Relaxed crystal structures

WMo3Se2S6 (R3m), relaxed in HSE06+D3:
{"group": "R3m", "cell": {"a": 3.145, "c": 72.248}, "sites": [["W", "3a", 0, 0, 0], ["Se", "3a", 0, 0, 0.6902], ["Se", "3a", 0, 0, 0.6431], ["Mo", "3a", 0, 0, 0.7514], ["S", "3a", 0, 0, 0.0634], ["S", "3a", 0, 0, 0.106], ["Mo", "3a", 0, 0, 0.1663], ["S", "3a", 0, 0, 0.4783], ["S", "3a", 0, 0, 0.5209], ["Mo", "3a", 0, 0, 0.5817], ["S", "3a", 0, 0, 0.2271], ["S", "3a", 0, 0, 0.2697]]}

WMo2Se2S4 (R3m), relaxed in HSE06+D3:
{"group": "R3m", "cell": {"a": 3.154, "c": 54.504}, "sites": [["W", "3a", 0, 0, 0], ["Se", "3a", 0, 0, 0.3645], ["Se", "3a", 0, 0, 0.3022], ["Mo", "3a", 0, 0, 0.4455], ["S", "3a", 0, 0, 0.084], ["S", "3a", 0, 0, 0.1403], ["Mo", "3a", 0, 0, 0.2209], ["S", "3a", 0, 0, 0.526], ["S", "3a", 0, 0, 0.5824]]}

WMo3Se2S6 (P3m1), relaxed in HSE06+D3:
{"group": "P3m1", "cell": {"a": 3.145, "c": 24.08}, "sites": [["W", "1a", 0, 0, 0], ["Se", "1b", "1/3", "2/3", 0.0707], ["Se", "1b", "1/3", "2/3", 0.9294], ["Mo", "1b", "1/3", "2/3", 0.2542], ["S", "1a", 0, 0, 0.1902], ["S", "1a", 0, 0, 0.3181], ["Mo", "1c", "2/3", "1/3", 0.4988], ["S", "1b", "1/3", "2/3", 0.435], ["S", "1b", "1/3", "2/3", 0.5628], ["Mo", "1b", "1/3", "2/3", 0.7451], ["S", "1c", "2/3", "1/3", 0.6812], ["S", "1c", "2/3", "1/3", 0.8091]]}

WMoTe2Se2 (P-6m2), relaxed in HSE06+D3:
{"group": "P-6m2", "cell": {"a": 3.331, "c": 13.021}, "sites": [["Mo", "1c", "1/3", "2/3", 0], ["W", "1f", "2/3", "1/3", 0.5], ["Te", "2i", "2/3", "1/3", 0.1413], ["Se", "2h", "1/3", "2/3", 0.3745]]}
